Relaxed structures: I4/mmm Ca4Sb2O(001) on F-43m BeS(110)

3 cells of Ca4Sb2O(001) on 4 of BeS(110), with [1-10] along [1-10]; the film is strained by +4.0% and −2.0% in the plane and −0.3% along its normal. The learned potential PET-MAD placed the film on the substrate, for up to three pairs of terminations. DFT then relaxed up to 6 Å on each side of the interface, with the rest of the substrate held and the rest of the film rigid, and the same atoms of each slab alone.

The interface (44 Be, 36 Ca, 9 O, 44 S and 18 Sb atoms), relaxed in r2SCAN+rVV10:
151
Lattice="-6.8798 0 0 -3.4399 -9.7294 0 0 0 56" pbc="T T F"
S -8.602 -6.14 7.486
S -5.162 -6.14 7.486
S -5.162 -1.275 7.486
S -1.722 -1.275 7.486
Be -6.882 -5.204 7.977
Be -3.442 -5.204 7.977
Be -6.882 -0.339 7.977
Be -3.442 -0.339 7.977
Be -8.597 -7.295 9.236
Be -5.158 -7.295 9.236
Be -5.158 -2.43 9.236
Be -1.718 -2.43 9.236
S -6.878 -8.509 9.294
S -3.438 -8.509 9.294
S -6.878 -3.645 9.294
S -3.438 -3.645 9.294
S -8.599 -6.088 10.992
S -5.159 -6.088 10.992
Be -6.879 -4.868 11.023
Be -3.439 -4.868 11.023
S -5.159 -1.223 10.992
S -1.72 -1.223 10.992
Be -6.879 -0.004 11.023
Be -3.439 -0.004 11.023
S -6.88 -8.513 12.716
S -3.44 -8.513 12.716
Be -8.6 -7.297 12.716
Be -5.16 -7.297 12.716
S -6.88 -3.649 12.716
S -3.44 -3.649 12.716
Be -5.16 -2.432 12.716
Be -1.72 -2.432 12.716
S -8.6 -6.081 14.435
S -5.16 -6.081 14.435
Be -6.88 -4.865 14.435
Be -3.44 -4.865 14.435
S -5.16 -1.216 14.435
S -1.72 -1.216 14.435
Be -3.44 0 14.435
Be 0 0 14.435
S -6.88 -8.513 16.155
S -3.44 -8.513 16.155
Be -8.6 -7.297 16.155
Be -5.16 -7.297 16.155
S -6.88 -3.649 16.155
S -3.44 -3.649 16.155
Be -5.16 -2.432 16.155
Be -1.72 -2.432 16.155
S -8.6 -6.081 17.875
S -5.16 -6.081 17.875
Be -6.88 -4.865 17.875
Be -3.44 -4.865 17.875
S -5.16 -1.216 17.875
S -1.72 -1.216 17.875
Be -3.44 0 17.875
Be 0 0 17.875
S -6.88 -8.513 19.595
S -3.44 -8.513 19.595
Be -8.6 -7.297 19.595
Be -5.16 -7.297 19.595
S -6.88 -3.649 19.595
S -3.44 -3.649 19.595
Be -5.16 -2.432 19.595
Be -1.72 -2.432 19.595
Be -3.441 -9.723 21.278
S -8.589 -6.092 21.309
S -5.172 -6.091 21.309
Be -6.881 -4.867 21.317
Be -3.441 -4.882 21.283
S -5.158 -1.21 21.304
S -1.723 -1.21 21.304
Be -6.88 -9.715 21.36
S -3.442 -8.446 22.978
S -6.882 -3.649 23.033
S -3.441 -3.638 23.017
Be -5.199 -2.437 23.02
Be -1.684 -2.437 23.02
Be -8.536 -7.292 23.058
Be -5.226 -7.291 23.059
S -6.881 -8.564 23.172
Be -3.442 -5.259 24.244
Be -6.882 -0.307 24.177
S -8.557 -6.068 24.759
S -5.207 -6.066 24.76
Be -6.883 -4.812 24.783
S -5.235 -1.29 24.752
S -1.65 -1.289 24.753
Be -3.443 -0.276 24.895
Ca -6.884 -7.151 27.021
Ca -6.886 -0.738 27.245
Ca -3.449 -3.985 27.33
Sb -6.887 -3.975 27.457
Sb -3.446 -0.562 27.618
Sb -3.447 -7.257 27.729
O -3.447 -3.922 29.689
Ca -8.595 -5.603 29.84
Ca -5.179 -5.603 29.841
Ca -5.175 -2.316 29.828
Ca -1.719 -2.316 29.828
O -6.887 -0.748 29.828
Ca -8.607 -8.789 29.873
Ca -5.166 -8.789 29.874
O -6.887 -7.17 30.023
Sb -3.447 -7.19 32.088
Sb -6.886 -3.946 32.088
Sb -3.447 -0.703 32.088
Ca -6.888 -7.191 32.51
Ca -3.448 -3.948 32.51
Ca -6.888 -0.705 32.51
Ca -3.448 -7.19 35.267
Ca -6.888 -3.947 35.267
Ca -3.448 -0.704 35.267
Sb -6.889 -7.19 35.689
Sb -3.45 -3.947 35.689
Sb -6.889 -0.703 35.689
Ca -8.609 -8.812 37.941
Ca -5.167 -8.811 37.94
O -3.448 -7.189 37.941
Ca -8.607 -5.568 37.94
Ca -5.169 -5.569 37.941
O -6.888 -3.945 37.941
Ca -5.167 -2.325 37.94
Ca -1.729 -2.325 37.941
O -3.448 -0.702 37.941
Sb -6.886 -7.19 40.193
Sb -3.447 -3.946 40.193
Sb -6.886 -0.703 40.193
Ca -3.448 -7.191 40.614
Ca -6.888 -3.948 40.614
Ca -3.448 -0.705 40.614
Ca -6.888 -7.19 43.371
Ca -3.448 -3.947 43.371
Ca -6.888 -0.704 43.371
Sb -3.45 -7.19 43.793
Sb -6.889 -3.947 43.793
Sb -3.449 -0.703 43.793
Ca -8.606 -8.812 46.047
Ca -5.167 -8.813 46.047
Ca -8.607 -5.57 46.047
Ca -5.166 -5.569 46.047
Ca -5.167 -2.326 46.047
Ca -1.726 -2.326 46.047
O -6.887 -7.19 46.108
O -3.447 -3.947 46.108
O -6.887 -0.704 46.108
Sb -3.45 -7.19 48.322
Sb -6.89 -3.947 48.322
Sb -3.45 -0.703 48.322
Ca -6.884 -7.191 48.556
Ca -3.444 -3.947 48.556
Ca -6.884 -0.704 48.556

The strained slab of I4/mmm Ca4Sb2O(001) alone (36 Ca, 9 O and 18 Sb atoms), relaxed in r2SCAN+rVV10:
63
Lattice="-6.8798 0 0 -3.4399 -9.7294 0 0 0 34.56" pbc="T T F"
Ca -6.889 -7.173 6.668
Ca -3.449 -3.932 6.659
Ca -6.889 -0.686 6.663
Sb -3.455 -7.172 6.898
Sb -6.894 -3.928 6.893
Sb -3.455 -0.687 6.894
O -6.892 -7.173 9.106
O -3.452 -3.929 9.107
O -6.892 -0.688 9.107
Ca -8.612 -8.796 9.173
Ca -5.173 -8.796 9.173
Ca -8.613 -5.552 9.172
Ca -5.171 -5.551 9.172
Ca -5.172 -2.31 9.17
Ca -1.732 -2.309 9.17
Sb -3.453 -7.172 11.433
Sb -6.893 -3.929 11.433
Sb -3.453 -0.686 11.433
Ca -6.894 -7.173 11.854
Ca -3.454 -3.93 11.854
Ca -6.894 -0.687 11.854
Ca -3.455 -7.172 14.611
Ca -6.895 -3.929 14.611
Ca -3.455 -0.686 14.611
Sb -6.896 -7.172 15.033
Sb -3.456 -3.929 15.033
Sb -6.896 -0.686 15.033
Ca -8.615 -8.794 17.285
Ca -5.174 -8.794 17.285
O -3.455 -7.171 17.285
Ca -8.614 -5.551 17.285
Ca -5.175 -5.551 17.285
O -6.894 -3.928 17.285
Ca -5.174 -2.307 17.285
Ca -1.735 -2.308 17.285
O -3.454 -0.685 17.285
Sb -6.893 -7.172 19.537
Sb -3.453 -3.929 19.537
Sb -6.893 -0.686 19.537
Ca -3.455 -7.173 19.959
Ca -6.894 -3.93 19.959
Ca -3.454 -0.687 19.959
Ca -6.895 -7.172 22.716
Ca -3.455 -3.929 22.716
Ca -6.895 -0.686 22.716
Sb -3.456 -7.172 23.138
Sb -6.896 -3.929 23.138
Sb -3.456 -0.686 23.138
Ca -8.613 -8.795 25.392
Ca -5.174 -8.795 25.392
Ca -8.614 -5.552 25.392
Ca -5.173 -5.552 25.392
Ca -5.174 -2.309 25.392
Ca -1.733 -2.308 25.392
O -6.894 -7.173 25.452
O -3.454 -3.93 25.452
O -6.894 -0.686 25.452
Sb -3.457 -7.172 27.667
Sb -6.897 -3.929 27.667
Sb -3.457 -0.686 27.667
Ca -6.891 -7.173 27.901
Ca -3.451 -3.93 27.901
Ca -6.891 -0.687 27.901
